Relaxed structures: Ni(111) on Y2Si2O7(110) (thortveitite structure)

The metal film is strained to fit the substrate, and the learned potential PET-MAD placed it. DFT then relaxed the substrate's upper half and the film's two nearest planes, with the rest of the film rigid.

The substrate's slab alone (28 O, 8 Si and 8 Y atoms), relaxed in r2SCAN+rVV10:
44
Lattice="4.7169 0 0 -1.3987 11.2092 0 0 0 28.6416" pbc="T T F"
O 0.268 0.73 5.5
O -0.432 6.335 5.5
O 1.794 3.027 5.725
O 1.095 8.632 5.725
Y 2.767 4.925 6.073
Y 2.067 10.529 6.073
Si 1.117 1.747 6.428
Si 0.417 7.352 6.428
O 2.238 0.748 7.148
O 1.538 6.352 7.148
O 0.198 2.3 7.691
O -0.501 7.905 7.691
O 3.421 4.511 8.093
O 2.721 10.116 8.093
Si 4.29 3.315 8.805
Si 3.591 8.92 8.805
Y 2.631 0.303 9.303
Y 1.932 5.907 9.303
O 3.341 2.366 9.723
O 0.745 4.018 9.692
O 2.642 7.971 9.723
O 0.046 9.622 9.692
O 1.195 1.028 10.86
O 0.496 6.633 10.86
O 3.05 5.043 11.071
O 2.351 10.648 11.071
Y 1.903 3.099 11.366
Y 1.204 8.704 11.366
Si 0.271 0.13 11.861
Si -0.428 5.734 11.861
O 0.448 4.55 12.581
O -0.252 10.154 12.581
O 4.45 1.223 12.953
O 3.75 6.828 12.953
O 2.36 2.7 13.512
O 1.661 8.304 13.512
Si 3.509 1.729 14.223
Si 2.81 7.333 14.223
Y 1.151 4.149 14.583
Y 0.451 9.753 14.583
O 2.862 0.423 14.91
O 2.163 6.028 14.91
O 4.336 2.751 15.164
O 3.637 8.355 15.164

The strained film alone (40 Ni atoms), relaxed in r2SCAN+rVV10:
40
Lattice="4.7169 0 0 -1.3987 11.2092 0 0 0 28.6416" pbc="T T F"
Ni 0.011 1.4 17.507
Ni 2.37 1.4 17.507
Ni 1.147 3.642 17.507
Ni 3.505 3.642 17.507
Ni -0.077 5.883 17.507
Ni 2.282 5.883 17.507
Ni 1.059 8.125 17.507
Ni 3.417 8.125 17.507
Ni -0.164 10.367 17.507
Ni 2.194 10.367 17.507
Ni 1.193 0.589 19.477
Ni 3.551 0.589 19.477
Ni -0.031 2.831 19.476
Ni 2.328 2.831 19.477
Ni 1.105 5.073 19.477
Ni 3.463 5.073 19.477
Ni -0.118 7.314 19.477
Ni 2.24 7.314 19.476
Ni 1.017 9.556 19.477
Ni 3.375 9.556 19.477
Ni 1.149 2.027 21.454
Ni 3.507 2.027 21.454
Ni -0.074 4.269 21.454
Ni 2.284 4.269 21.454
Ni 1.061 6.511 21.454
Ni 3.42 6.511 21.454
Ni -0.162 8.753 21.454
Ni 2.197 8.753 21.454
Ni 0.973 10.994 21.454
Ni 3.332 10.994 21.454
Ni -0.016 1.28 23.456
Ni 2.343 1.28 23.456
Ni 1.12 3.522 23.456
Ni 3.478 3.522 23.456
Ni -0.103 5.763 23.456
Ni 2.255 5.763 23.456
Ni 1.032 8.005 23.456
Ni 3.39 8.005 23.456
Ni -0.191 10.247 23.456
Ni 2.167 10.247 23.456
